Relaxed point defects in MgAl2Te4 (R-3m)

Each is one defect in a periodic cell, named by the atoms that it adds and removes. Nearby atoms may have rearranged, and its site needn't be the most stable one. Unless it was free, the lattice is the bulk crystal's, which may come from another functional.

One Te vacancy (Al14Mg7Te27, charge +2), relaxed in r2SCAN+rVV10:
48
Lattice="-10.5449 3.6529 0 -2.109 10.9586 0 -2.109 -1.2176 -14.0601" pbc="T T T"
Mg -8.548 9.84 -13.782
Mg -12.485 2.507 -13.748
Mg -6.318 5.921 -13.748
Te -8.435 7.322 -12.553
Te -4.175 -0.005 -12.482
Te -12.643 7.303 -12.546
Te -4.204 7.3 -12.466
Te -6.325 3.497 -12.44
Te -10.425 3.732 -12.382
Te -10.655 11.023 -12.45
Al -12.629 7.31 -10.026
Al -8.416 7.325 -10.01
Al -6.315 3.629 -9.924
Al -10.432 3.71 -9.862
Al -4.22 7.219 -9.924
Al -10.565 10.968 -9.934
Al -6.376 10.995 -9.937
Te -4.175 2.453 -8.789
Te -6.361 6.07 -8.789
Te -10.528 6.15 -8.783
Te -12.648 9.704 -8.774
Te -8.445 9.728 -8.801
Te -8.395 2.404 -8.703
Te -4.2 9.728 -8.73
Al -4.238 9.747 -5.78
Te -10.41 3.74 -5.382
Te -4.243 7.152 -5.378
Te -6.491 11.08 -5.419
Te -6.338 3.659 -5.171
Te -2.116 3.69 -5.223
Te -8.463 7.304 -5.234
Te -10.543 10.962 -5.228
Al -10.594 6.101 -4.057
Al -2.104 6.129 -4.052
Al -8.428 9.714 -4.076
Al -8.455 2.406 -4.04
Al -4.196 2.458 -4.045
Al -6.383 6.1 -4.036
Te -8.288 9.739 -1.561
Te -4.179 2.335 -1.52
Te -10.612 5.976 -1.533
Te -6.262 6.137 -1.514
Te -2.172 6.205 -1.529
Te -10.664 13.395 -1.51
Mg -6.345 3.639 -0.062
Mg -8.479 7.281 -0.064
Mg -2.101 3.706 -0.047
Mg -10.487 10.913 -0.046

One Te vacancy (Al14Mg7Te27, charge -2), loosely relaxed in r2SCAN+rVV10:
48
Lattice="-10.5449 3.6529 0 -2.109 10.9586 0 -2.109 -1.2176 -14.0601" pbc="T T T"
Mg -8.381 2.432 -14.032
Mg -12.626 2.459 -14.013
Mg -6.276 6.098 -14.021
Mg -12.619 9.753 -14.039
Mg -4.127 2.393 -13.95
Mg -8.336 9.72 -13.93
Te -10.477 3.703 -12.565
Te -6.276 3.636 -12.51
Te -8.418 7.272 -12.498
Te -4.195 7.309 -12.516
Te -12.615 7.357 -12.488
Te -10.51 10.958 -12.511
Te -4.105 -0.04 -12.399
Al -6.407 3.509 -9.956
Al -11.073 3.834 -10.042
Al -4.659 7.642 -9.979
Al -5.211 10.3 -10.035
Al -12.863 7.45 -9.934
Al -8.55 7.385 -9.944
Al -10.614 10.972 -9.944
Te -4.224 2.275 -8.911
Te -8.686 2.486 -8.915
Te -6.498 5.98 -8.854
Te -8.43 9.784 -8.888
Te -12.911 9.956 -8.91
Te -10.693 6.257 -8.838
Te -10.552 3.653 -5.281
Te -2.119 3.665 -5.269
Te -8.421 7.308 -5.283
Te -4.21 7.318 -5.269
Te -10.538 10.955 -5.27
Te -6.315 10.957 -5.278
Te -6.301 3.633 -5.245
Al -8.439 2.427 -4.079
Al -10.547 6.098 -4.1
Al -6.32 6.08 -4.081
Al -2.105 6.092 -4.064
Al -8.43 9.73 -4.074
Al -4.223 9.737 -4.065
Al -4.193 2.412 -4.039
Te -10.51 6.092 -1.593
Te -6.285 6.091 -1.57
Te -2.077 6.058 -1.552
Te -4.177 9.738 -1.563
Te -8.383 9.764 -1.559
Te -10.515 13.402 -1.569
Te -4.152 2.408 -1.514
Mg -8.417 7.319 -0.001

One Te vacancy (Al14Mg7Te27, charge +1, atomic moments summing to 0.4 μB), relaxed in r2SCAN+rVV10:
48
Lattice="-10.5449 3.6529 0 -2.109 10.9586 0 -2.109 -1.2176 -14.0601" pbc="T T T"
Mg -12.476 2.524 -13.766
Mg -6.334 5.907 -13.772
Mg -8.581 9.85 -13.818
Te -8.435 7.336 -12.551
Te -4.2 0.001 -12.546
Te -12.656 7.311 -12.524
Te -4.224 7.301 -12.499
Te -6.332 3.5 -12.428
Te -10.422 3.739 -12.384
Te -10.666 11.027 -12.44
Al -12.645 7.315 -10.005
Al -8.429 7.327 -10.007
Al -4.234 7.253 -9.955
Al -6.377 10.987 -10.004
Al -6.334 3.628 -9.91
Al -10.481 3.698 -9.867
Al -10.574 10.976 -9.923
Te -4.192 2.43 -8.797
Te -10.536 6.148 -8.78
Te -6.362 6.078 -8.798
Te -12.673 9.72 -8.778
Te -8.446 9.737 -8.812
Te -4.251 9.741 -8.821
Te -8.426 2.415 -8.692
Al -4.124 9.678 -5.739
Te -6.45 11.074 -5.393
Te -10.32 3.835 -5.305
Te -4.285 7.024 -5.309
Te -6.338 3.602 -5.17
Te -2.055 3.647 -5.205
Te -8.399 7.37 -5.211
Te -10.581 10.955 -5.202
Al -4.172 2.427 -4.071
Al -2.131 6.066 -4.062
Al -8.39 9.782 -4.089
Al -8.442 2.411 -4.047
Al -6.386 6.027 -4.023
Al -10.487 6.147 -4.032
Te -8.305 9.749 -1.556
Te -4.174 2.351 -1.535
Te -10.607 6.009 -1.507
Te -6.296 6.131 -1.493
Te -2.179 6.203 -1.531
Te -10.661 13.393 -1.508
Mg -6.343 3.636 -0.075
Mg -2.111 3.723 -0.054
Mg -10.498 10.917 -0.051
Mg -8.489 7.293 -0.043

One Mg vacancy (Al14Mg6Te28, charge -2), relaxed in r2SCAN+rVV10:
48
Lattice="-10.5449 3.6529 0 -2.109 10.9586 0 -2.109 -1.2176 -14.0601" pbc="T T T"
Mg -4.171 2.336 -14.055
Mg -8.535 2.453 -14.058
Mg -6.256 6.172 -14.053
Te -6.316 3.653 -12.558
Te -4.098 -0.071 -12.525
Te -10.655 3.595 -12.521
Te -8.462 7.271 -12.526
Te -12.654 7.358 -12.523
Te -4.209 7.453 -12.526
Te -10.497 10.947 -12.525
Al -4.199 7.283 -10.053
Al -6.319 10.963 -10.052
Al -6.302 3.647 -10.039
Al -10.505 3.656 -10.047
Al -12.627 7.308 -10.009
Al -8.419 7.297 -10.013
Al -10.517 10.951 -10.011
Te -8.399 2.418 -8.822
Te -4.199 2.437 -8.826
Te -10.529 6.083 -8.811
Te -6.32 6.065 -8.824
Te -12.627 9.733 -8.816
Te -8.419 9.721 -8.816
Te -4.2 9.728 -8.83
Te -4.231 7.311 -5.253
Te -10.559 3.666 -5.234
Te -6.34 3.675 -5.246
Te -2.133 3.663 -5.249
Te -8.44 7.331 -5.239
Te -10.56 10.958 -5.238
Te -6.36 10.978 -5.242
Al -4.242 2.445 -4.051
Al -6.34 6.098 -4.05
Al -2.132 6.088 -4.055
Al -8.441 2.432 -4.011
Al -10.561 6.112 -4.012
Al -8.458 9.749 -4.025
Al -4.255 9.738 -4.018
Te -4.26 2.447 -1.537
Te -10.551 5.943 -1.539
Te -2.104 6.038 -1.541
Te -6.298 6.124 -1.537
Te -8.444 9.744 -1.507
Te -4.103 9.8 -1.545
Te -10.659 13.466 -1.538
Mg -8.506 7.224 -0.014
Mg -6.221 10.942 -0.004
Mg -10.587 11.061 -0.008

One Mg vacancy (Al14Mg6Te28, charge -1, atomic moments summing to 0.6 μB), loosely relaxed in r2SCAN+rVV10:
48
Lattice="-10.5449 3.6529 0 -2.109 10.9586 0 -2.109 -1.2176 -14.0601" pbc="T T T"
Mg -4.171 2.322 -14.052
Mg -6.266 6.155 -14.058
Mg -8.513 2.502 -14.037
Te -4.159 -0.101 -12.513
Te -10.697 3.591 -12.519
Te -6.308 3.637 -12.542
Te -8.477 7.242 -12.521
Te -12.686 7.36 -12.532
Te -4.249 7.435 -12.513
Te -10.515 10.966 -12.539
Al -6.314 3.64 -10.02
Al -10.522 3.658 -10.034
Al -12.64 7.298 -10.008
Al -8.435 7.295 -10.003
Al -4.217 7.296 -10.017
Al -6.321 10.94 -10.014
Al -10.537 10.954 -10.015
Te -8.419 2.418 -8.833
Te -4.208 2.42 -8.836
Te -10.543 6.082 -8.816
Te -6.332 6.064 -8.829
Te -12.644 9.727 -8.832
Te -8.442 9.722 -8.823
Te -4.208 9.729 -8.795
Te -10.551 3.666 -5.27
Te -6.319 3.673 -5.239
Te -2.114 3.667 -5.233
Te -8.427 7.332 -5.234
Te -4.218 7.315 -5.248
Te -10.552 10.973 -5.229
Te -6.342 10.978 -5.231
Al -8.439 2.454 -4.05
Al -6.324 6.099 -4.06
Al -2.121 6.097 -4.056
Al -4.222 2.442 -4.048
Al -10.542 6.099 -4.048
Al -4.238 9.738 -4.03
Al -8.446 9.756 -4.043
Te -10.508 5.962 -1.552
Te -10.599 13.498 -1.552
Te -4.245 2.429 -1.524
Te -2.073 6.037 -1.533
Te -6.281 6.153 -1.542
Te -8.45 9.756 -1.521
Te -4.065 9.803 -1.545
Mg -8.493 7.24 -0.005
Mg -6.246 10.894 -0.024
Mg -10.587 11.075 -0.014

One Al vacancy (Al13Mg7Te28, charge -3), relaxed in r2SCAN+rVV10:
48
Lattice="-10.5449 3.6529 0 -2.109 10.9586 0 -2.109 -1.2176 -14.0601" pbc="T T T"
Te -10.59 3.612 -12.502
Te -6.318 3.73 -12.517
Te -12.643 7.311 -12.499
Te -8.433 7.295 -12.472
Te -4.193 7.308 -12.45
Te -10.466 10.931 -12.529
Te -4.217 0.017 -12.446
Al -10.539 3.633 -9.993
Al -6.315 3.652 -10.009
Al -12.636 7.302 -9.987
Al -8.432 7.296 -9.971
Al -10.52 10.945 -10.022
Al -4.204 7.299 -9.946
Al -6.307 10.958 -9.941
Te -8.419 2.408 -8.814
Te -4.209 2.45 -8.78
Te -10.546 6.061 -8.784
Te -6.329 6.066 -8.773
Te -12.617 9.725 -8.787
Te -8.435 9.726 -8.772
Te -4.203 9.725 -8.743
Te -4.236 7.236 -5.261
Te -6.405 11.007 -5.275
Te -2.086 3.611 -5.163
Te -10.51 3.699 -5.243
Te -6.353 3.657 -5.163
Te -8.429 7.375 -5.165
Te -10.63 10.966 -5.156
Al -4.249 2.351 -4.101
Al -8.533 2.494 -4.083
Al -10.501 6.004 -4.077
Al -6.263 6.122 -4.097
Al -2.247 6.08 -4.082
Al -8.403 9.849 -4.095
Te -4.21 9.746 -1.722
Te -4.229 2.428 -1.543
Te -10.528 6.093 -1.521
Te -6.316 6.083 -1.539
Te -2.111 6.064 -1.527
Te -8.448 9.752 -1.54
Te -10.543 13.412 -1.527
Mg -4.203 7.496 -0.152
Mg -6.165 10.863 -0.156
Mg -2.273 10.873 -0.135
Mg -2.124 3.64 -0.022
Mg -6.318 3.659 -0.011
Mg -8.414 7.296 -0.028
Mg -10.54 10.983 -0.029

One Al vacancy (Al13Mg7Te28, charge -2, atomic moments summing to 0.6 μB), relaxed in r2SCAN+rVV10:
48
Lattice="-10.5449 3.6529 0 -2.109 10.9586 0 -2.109 -1.2176 -14.0601" pbc="T T T"
Mg -8.42 2.426 -14.049
Te -4.245 0.017 -12.458
Te -10.602 3.595 -12.502
Te -6.345 3.718 -12.51
Te -12.661 7.299 -12.507
Te -8.488 7.271 -12.456
Te -4.223 7.295 -12.461
Te -10.495 10.92 -12.519
Al -10.55 3.628 -9.983
Al -6.327 3.642 -9.993
Al -12.649 7.295 -9.984
Al -10.536 10.94 -10.002
Al -8.437 7.293 -9.943
Al -4.22 7.297 -9.942
Al -6.317 10.945 -9.939
Te -8.433 2.404 -8.808
Te -4.219 2.435 -8.786
Te -10.557 6.057 -8.786
Te -6.334 6.059 -8.767
Te -12.639 9.718 -8.791
Te -8.445 9.725 -8.768
Te -4.215 9.721 -8.747
Te -4.224 7.28 -5.254
Te -6.368 10.996 -5.275
Te -2.077 3.633 -5.176
Te -10.507 3.701 -5.248
Te -6.328 3.659 -5.169
Te -8.407 7.373 -5.183
Te -10.6 10.975 -5.17
Al -4.225 2.349 -4.125
Al -8.516 2.502 -4.11
Al -10.488 6.018 -4.11
Al -6.244 6.128 -4.118
Al -2.23 6.104 -4.114
Al -8.38 9.846 -4.116
Te -4.167 9.773 -1.753
Te -4.177 2.384 -1.549
Te -10.537 6.119 -1.543
Te -6.282 6.076 -1.546
Te -2.118 6.136 -1.54
Te -8.414 9.742 -1.547
Te -10.524 13.42 -1.54
Mg -4.249 7.499 -0.091
Mg -6.19 10.833 -0.083
Mg -2.247 10.9 -0.094
Mg -2.137 3.674 -0.01
Mg -8.427 7.265 -0.028
Mg -10.53 10.981 -0.018

One interstitial Te atom (Al14Mg7Te29, charge -2), relaxed in r2SCAN+rVV10:
50
Lattice="-10.5449 3.6529 0 -2.109 10.9586 0 -2.109 -1.2176 -14.0601" pbc="T T T"
Mg -4.201 2.311 -13.994
Mg -10.523 6.161 -14.034
Mg -12.777 9.72 -14.017
Mg -6.344 6.103 -13.903
Mg -8.437 9.684 -13.906
Mg -4.271 9.711 -13.901
Te -6.326 3.505 -12.621
Te -10.471 3.734 -12.635
Te -10.691 10.987 -12.646
Te -12.68 7.286 -12.465
Te -4.237 -0.081 -12.361
Te -8.429 7.308 -12.363
Te -4.283 7.305 -12.354
Al -6.248 3.132 -10.114
Al -10.227 4.025 -10.13
Al -11.093 11.088 -10.149
Al -12.691 7.277 -9.923
Al -4.579 7.286 -9.761
Al -8.282 7.564 -9.758
Al -6.235 10.662 -9.758
Te -8.987 10.125 -9.117
Te -6.459 5.411 -9.048
Te -3.687 10.033 -9.046
Te -8.513 2.417 -8.93
Te -4.135 2.2 -8.789
Te -10.442 6.289 -8.792
Te -12.939 9.708 -8.8
Te -6.349 8.494 -8.147
Te -10.572 3.666 -5.27
Te -6.341 3.627 -5.241
Te -2.124 3.659 -5.215
Te -8.474 7.278 -5.22
Te -4.181 7.302 -5.243
Te -10.559 10.949 -5.239
Te -6.331 10.942 -5.235
Al -8.483 2.432 -4.07
Al -4.236 2.4 -4.055
Al -6.317 6.079 -4.092
Al -8.449 9.718 -4.052
Al -10.579 6.059 -4.022
Al -2.109 6.087 -4.01
Al -4.22 9.727 -4.037
Te -4.219 2.355 -1.552
Te -6.321 6.12 -1.584
Te -10.639 13.38 -1.564
Te -2.167 6.021 -1.498
Te -10.537 6.053 -1.511
Te -4.235 9.717 -1.518
Te -8.473 9.77 -1.536
Mg -6.351 3.644 -0.129

One interstitial Mg atom (Al14Mg8Te28, charge +2), relaxed in r2SCAN+rVV10:
50
Lattice="-10.5449 3.6529 0 -2.109 10.9586 0 -2.109 -1.2176 -14.0601" pbc="T T T"
Mg -6.41 6.02 -14.048
Mg -12.605 9.655 -14.048
Mg -8.526 9.749 -14.046
Te -4.329 0.078 -12.455
Te -12.633 7.256 -12.472
Te -8.408 7.348 -12.467
Te -10.579 10.97 -12.467
Te -10.384 3.732 -12.441
Te -6.323 3.652 -12.434
Te -4.216 7.127 -12.436
Mg -4.184 9.723 -11.778
Al -6.323 3.647 -9.909
Al -10.388 3.724 -9.88
Al -4.22 7.127 -9.877
Al -12.632 7.287 -9.95
Al -8.431 7.313 -9.943
Al -10.555 10.945 -9.943
Al -6.459 11.04 -9.896
Te -4.208 9.722 -8.875
Te -8.401 2.391 -8.708
Te -4.206 2.461 -8.723
Te -10.529 6.109 -8.718
Te -6.37 6.061 -8.712
Te -12.625 9.691 -8.725
Te -8.465 9.726 -8.733
Te -8.424 7.318 -5.265
Te -4.238 7.308 -5.251
Te -10.568 10.955 -5.26
Te -6.344 10.99 -5.279
Te -10.563 3.662 -5.189
Te -6.323 3.663 -5.241
Te -2.135 3.686 -5.25
Al -8.417 2.415 -4.103
Al -4.223 2.441 -4.063
Al -10.558 6.141 -4.127
Al -6.343 6.085 -4.064
Al -2.132 6.105 -4.059
Al -8.446 9.748 -4.11
Al -4.28 9.731 -4.111
Te -10.546 6.296 -1.589
Te -8.436 9.744 -1.584
Te -4.391 9.65 -1.571
Te -10.408 13.306 -1.562
Te -4.159 2.419 -1.533
Te -6.37 6.034 -1.533
Te -2.135 6.16 -1.53
Mg -10.567 3.678 -1.01
Mg -6.228 3.617 0.001
Mg -2.135 3.76 0
Mg -8.381 7.385 0

One interstitial Al atom (Al15Mg7Te28, charge +3), relaxed in r2SCAN+rVV10:
50
Lattice="-10.5449 3.6529 0 -2.109 10.9586 0 -2.109 -1.2176 -14.0601" pbc="T T T"
Mg -4.264 2.553 -14.055
Mg -10.51 6.183 -14.058
Mg -6.413 6.003 -14.05
Mg -12.578 9.665 -14.047
Mg -8.543 9.712 -14.042
Te -12.658 7.285 -12.452
Te -4.281 0.037 -12.418
Te -10.453 3.695 -12.411
Te -6.323 3.66 -12.391
Te -4.211 7.208 -12.402
Te -8.423 7.297 -12.443
Te -10.54 10.983 -12.447
Al -4.2 9.73 -11.899
Al -6.323 3.648 -9.86
Al -12.629 7.287 -9.926
Al -8.43 7.314 -9.916
Al -10.557 10.948 -9.918
Al -6.494 11.059 -9.853
Al -10.35 3.745 -9.843
Al -4.218 7.091 -9.833
Te -4.206 9.727 -9.029
Te -8.402 2.39 -8.664
Te -4.199 2.468 -8.689
Te -10.526 6.114 -8.684
Te -6.373 6.063 -8.673
Te -12.619 9.688 -8.691
Te -8.474 9.723 -8.701
Te -8.404 7.316 -5.27
Te -4.242 7.294 -5.251
Te -10.573 10.938 -5.259
Te -6.345 10.998 -5.286
Te -6.302 3.658 -5.233
Te -2.142 3.703 -5.24
Te -10.564 3.662 -5.038
Al -8.331 2.362 -4.079
Al -10.552 6.237 -4.103
Al -8.441 9.746 -4.119
Al -4.363 9.68 -4.083
Al -4.209 2.44 -4.043
Al -6.341 6.074 -4.047
Al -2.139 6.113 -4.035
Mg -10.566 3.678 -1.873
Te -10.558 6.322 -1.555
Te -8.44 9.743 -1.59
Te -4.154 2.398 -1.508
Te -6.384 6.037 -1.513
Te -2.129 6.173 -1.503
Te -4.402 9.635 -1.534
Te -10.386 13.303 -1.53
Mg -6.208 3.628 -0.004

One interstitial Al atom (Al15Mg7Te28, charge +2, atomic moments summing to 0.3 μB), relaxed in r2SCAN+rVV10:
50
Lattice="-10.5449 3.6529 0 -2.109 10.9586 0 -2.109 -1.2176 -14.0601" pbc="T T T"
Mg -8.328 2.408 -14.048
Mg -4.258 2.539 -14.041
Mg -6.404 6.005 -14.034
Mg -10.508 6.174 -14.042
Mg -12.586 9.669 -14.035
Mg -8.53 9.714 -14.026
Te -12.654 7.285 -12.453
Te -4.258 0.027 -12.41
Te -6.323 3.645 -12.399
Te -10.44 3.703 -12.395
Te -4.213 7.189 -12.391
Te -8.417 7.303 -12.443
Te -10.542 10.974 -12.444
Al -4.177 9.715 -11.863
Al -6.357 3.623 -9.859
Al -12.629 7.3 -9.916
Al -8.425 7.335 -9.904
Al -10.584 10.949 -9.904
Al -10.363 3.795 -9.807
Al -4.276 7.075 -9.8
Al -6.489 11.07 -9.835
Te -4.196 9.719 -9.043
Te -8.405 2.374 -8.667
Te -4.205 2.479 -8.706
Te -6.419 6 -8.667
Te -10.504 6.178 -8.681
Te -12.628 9.678 -8.695
Te -8.469 9.74 -8.714
Te -6.295 3.667 -5.251
Te -2.145 3.706 -5.256
Te -8.4 7.323 -5.28
Te -4.244 7.298 -5.266
Te -10.575 10.932 -5.272
Te -6.35 11.005 -5.293
Te -10.564 3.671 -5.055
Al -8.322 2.362 -4.106
Al -6.336 6.075 -4.054
Al -10.547 6.242 -4.117
Al -8.438 9.747 -4.12
Al -4.358 9.684 -4.099
Al -4.206 2.442 -4.047
Al -2.14 6.112 -4.047
Mg -10.554 3.676 -1.876
Te -10.553 6.32 -1.567
Te -8.435 9.741 -1.587
Te -10.376 13.296 -1.554
Te -4.157 2.397 -1.509
Te -6.376 6.037 -1.517
Te -2.129 6.161 -1.511
Te -4.396 9.635 -1.547

Te in place of one Al atom (Al13Mg7Te29, charge +1), relaxed in r2SCAN+rVV10:
49
Lattice="-10.5449 3.6529 0 -2.109 10.9586 0 -2.109 -1.2176 -14.0601" pbc="T T T"
Mg -12.506 2.506 -13.925
Mg -6.342 5.926 -13.904
Mg -8.555 9.818 -13.913
Te -4.206 -0.02 -12.528
Te -6.332 3.53 -12.466
Te -10.467 3.718 -12.463
Te -12.669 7.308 -12.54
Te -8.445 7.315 -12.539
Te -4.233 7.292 -12.522
Te -10.647 10.99 -12.463
Al -12.649 7.303 -10.013
Al -8.434 7.3 -10.004
Al -4.214 7.298 -9.98
Al -6.31 10.933 -9.987
Al -10.527 3.644 -9.94
Al -6.323 3.62 -9.942
Al -10.55 10.952 -9.943
Te -8.433 2.412 -8.755
Te -4.193 2.405 -8.82
Te -10.545 6.094 -8.82
Te -6.337 6.073 -8.832
Te -12.664 9.713 -8.803
Te -8.428 9.716 -8.82
Te -4.212 9.718 -8.788
Te -6.649 11.158 -5.457
Te -10.223 3.873 -5.366
Te -4.301 6.962 -5.421
Te -6.325 3.637 -5.259
Te -8.404 7.415 -5.254
Te -2.076 3.584 -5.245
Te -10.675 10.955 -5.243
Al -8.372 2.413 -4.084
Al -4.233 2.433 -4.09
Al -2.196 5.996 -4.1
Al -6.385 6.05 -4.08
Al -10.46 6.187 -4.069
Al -8.504 9.839 -4.109
Te -4.091 9.772 -4.078
Te -4.191 2.393 -1.551
Te -2.141 6.129 -1.564
Te -8.377 9.764 -1.577
Te -10.553 13.389 -1.555
Te -10.555 6.079 -1.549
Te -6.309 6.092 -1.548
Te -4.133 9.739 -1.435
Mg -8.455 7.316 -0.055
Mg -6.335 3.635 -0.028
Mg -2.11 3.67 -0.034
Mg -10.532 10.938 -0.047

Mg in place of one Te atom (Al14Mg8Te27, charge +2), relaxed in r2SCAN+rVV10:
49
Lattice="-10.5449 3.6529 0 -2.109 10.9586 0 -2.109 -1.2176 -14.0601" pbc="T T T"
Mg -6.35 5.909 -13.897
Mg -12.306 2.45 -13.668
Mg -8.797 9.822 -13.702
Te -4.203 -0.049 -12.715
Te -4.242 7.232 -12.557
Te -12.635 7.3 -12.564
Te -6.323 3.505 -12.49
Te -8.387 7.338 -12.537
Te -10.376 3.836 -12.387
Te -10.788 11.095 -12.405
Al -6.313 10.889 -10.105
Al -6.329 3.599 -9.96
Al -12.632 7.289 -10.031
Al -8.422 7.274 -9.987
Al -4.216 7.257 -10.009
Al -10.512 3.659 -9.864
Al -10.574 10.955 -9.886
Te -4.186 2.341 -8.911
Te -8.403 9.72 -8.872
Te -4.242 9.699 -8.875
Te -6.32 6.044 -8.831
Te -10.545 6.117 -8.784
Te -12.69 9.688 -8.792
Te -8.418 2.416 -8.713
Te -6.311 10.95 -5.353
Te -10.55 3.645 -5.328
Te -6.355 3.69 -5.271
Te -2.122 3.673 -5.289
Te -8.404 7.346 -5.282
Te -10.546 10.981 -5.251
Te -4.226 7.399 -5.219
Al -4.258 2.401 -4.226
Al -10.517 6.076 -4.228
Al -8.478 2.473 -4.115
Al -6.31 6.115 -4.105
Al -2.135 6.107 -4.13
Al -8.402 9.791 -4.142
Al -4.226 9.77 -3.87
Mg -4.203 11.439 -1.756
Te -4.211 2.345 -1.642
Te -10.561 6.022 -1.645
Te -6.303 6.103 -1.56
Te -2.169 6.173 -1.595
Te -8.329 9.725 -1.592
Te -10.615 13.385 -1.555
Mg -2.092 3.753 -0.079
Mg -10.527 10.899 -0.096
Mg -6.382 3.681 -0.015
Mg -8.402 7.349 -0.004

Mg in place of one Te atom (Al14Mg8Te27, charge -2), relaxed in r2SCAN+rVV10:
49
Lattice="-10.5449 3.6529 0 -2.109 10.9586 0 -2.109 -1.2176 -14.0601" pbc="T T T"
Mg -4.208 2.384 -14.052
Mg -8.477 2.458 -14.054
Mg -10.542 6.063 -14.052
Mg -6.285 6.128 -14.005
Mg -12.693 9.761 -14.03
Mg -8.423 9.757 -14.025
Mg -4.216 9.743 -13.869
Te -6.322 3.657 -12.581
Te -12.643 7.297 -12.555
Te -10.561 10.965 -12.556
Te -4.252 0.026 -12.468
Te -10.509 3.682 -12.483
Te -8.436 7.32 -12.539
Te -4.208 7.286 -12.424
Al -6.316 3.649 -10.04
Al -12.566 7.252 -10.004
Al -8.406 7.385 -9.989
Al -10.6 10.927 -10.004
Al -10.597 3.568 -9.86
Al -4.238 7.376 -9.786
Al -6.206 10.975 -9.843
Te -8.316 2.368 -8.878
Te -4.213 2.574 -8.867
Te -6.419 6.009 -8.86
Te -10.437 6.101 -8.869
Te -12.628 9.628 -8.854
Te -8.506 9.8 -8.875
Mg -4.219 9.747 -8.613
Te -10.574 3.648 -5.317
Te -6.348 3.661 -5.301
Te -2.117 3.667 -5.299
Te -8.452 7.309 -5.304
Te -4.224 7.334 -5.292
Te -6.315 10.948 -5.293
Te -10.547 10.972 -5.298
Al -8.452 2.434 -4.091
Al -4.232 2.444 -4.111
Al -10.566 6.09 -4.102
Al -6.351 6.09 -4.104
Al -2.106 6.097 -4.099
Al -8.452 9.73 -4.095
Al -4.22 9.742 -4.05
Te -4.244 2.432 -1.599
Te -10.541 6.049 -1.593
Te -6.308 6.112 -1.594
Te -2.12 6.067 -1.586
Te -8.45 9.745 -1.584
Te -10.585 13.405 -1.58
Te -4.204 9.762 -1.544

Mg in place of one Te atom (Al14Mg8Te27, charge -4), loosely relaxed in r2SCAN+rVV10:
49
Lattice="-10.5449 3.6529 0 -2.109 10.9586 0 -2.109 -1.2176 -14.0601" pbc="T T T"
Mg -8.5 2.433 -13.988
Mg -4.239 2.41 -13.987
Mg -10.612 6.06 -13.987
Mg -6.353 6.098 -14.034
Mg -8.422 9.737 -14.022
Mg -4.251 9.741 -14.003
Mg -12.702 9.775 -14.013
Te -4.238 -0.003 -12.514
Te -10.583 3.645 -12.503
Te -6.347 3.654 -12.537
Te -12.679 7.334 -12.51
Te -8.469 7.298 -12.531
Te -4.258 7.305 -12.537
Te -10.552 10.945 -12.531
Al -6.272 3.648 -9.953
Al -4.155 8.031 -9.953
Al -11.157 3.226 -9.907
Al -12.568 7.301 -9.922
Al -8.425 7.292 -9.941
Al -5.623 10.615 -9.938
Al -10.476 10.934 -9.94
Te -8.399 2.421 -8.931
Te -4.155 2.396 -8.931
Te -10.494 5.968 -8.926
Te -6.265 6.114 -8.949
Te -12.647 9.758 -8.933
Te -8.32 9.753 -8.949
Mg -4.138 9.673 -7.75
Te -4.238 7.348 -5.372
Te -10.537 3.696 -5.346
Te -6.339 3.663 -5.33
Te -2.107 3.696 -5.305
Te -8.419 7.349 -5.286
Te -10.555 10.974 -5.309
Te -6.349 11.014 -5.333
Al -4.227 9.77 -4.175
Al -8.432 2.452 -4.123
Al -4.229 2.471 -4.107
Al -10.515 6.131 -4.103
Al -6.317 6.073 -4.075
Al -2.125 6.1 -4.112
Al -8.45 9.771 -4.086
Te -4.251 9.731 -1.658
Te -4.259 2.445 -1.593
Te -10.601 6.091 -1.596
Te -6.401 6.074 -1.56
Te -2.143 6.078 -1.597
Te -8.472 9.737 -1.571
Te -10.583 13.397 -1.617

Mg in place of one Te atom (Al14Mg8Te27, charge -1, atomic moments summing to 0.4 μB), relaxed in r2SCAN+rVV10:
49
Lattice="-10.5449 3.6529 0 -2.109 10.9586 0 -2.109 -1.2176 -14.0601" pbc="T T T"
Mg -8.456 2.467 -14.051
Mg -10.533 6.066 -14.056
Mg -8.425 9.735 -14.051
Mg -6.292 6.118 -14.02
Mg -12.663 9.76 -14.05
Mg -12.615 2.442 -13.94
Te -6.301 3.645 -12.559
Te -10.543 10.967 -12.551
Te -4.224 0.007 -12.489
Te -10.506 3.691 -12.473
Te -12.637 7.31 -12.547
Te -8.424 7.314 -12.527
Te -4.21 7.302 -12.449
Al -6.311 3.575 -10.025
Al -12.602 7.303 -10.007
Al -8.413 7.351 -9.991
Al -10.619 10.953 -10.013
Al -10.61 3.677 -9.866
Al -4.374 7.347 -9.869
Al -6.334 10.908 -9.935
Te -8.377 2.39 -8.86
Te -4.172 2.444 -8.858
Te -12.701 9.719 -8.862
Te -6.421 5.956 -8.83
Te -10.475 6.184 -8.826
Te -8.514 9.774 -8.843
Mg -4.188 9.753 -8.615
Te -10.564 3.65 -5.299
Te -6.328 3.653 -5.282
Te -2.109 3.672 -5.284
Te -8.439 7.302 -5.295
Te -4.216 7.337 -5.279
Te -6.305 10.946 -5.283
Te -10.54 10.971 -5.288
Al -8.441 2.433 -4.088
Al -4.214 2.441 -4.095
Al -10.557 6.093 -4.097
Al -6.339 6.086 -4.096
Al -2.098 6.101 -4.091
Al -8.445 9.723 -4.096
Al -4.213 9.743 -4.044
Te -4.228 2.433 -1.579
Te -10.53 6.061 -1.584
Te -6.298 6.109 -1.582
Te -2.109 6.086 -1.576
Te -8.438 9.738 -1.582
Te -10.554 13.406 -1.573
Te -4.188 9.758 -1.538
Mg -2.083 3.632 -0.015
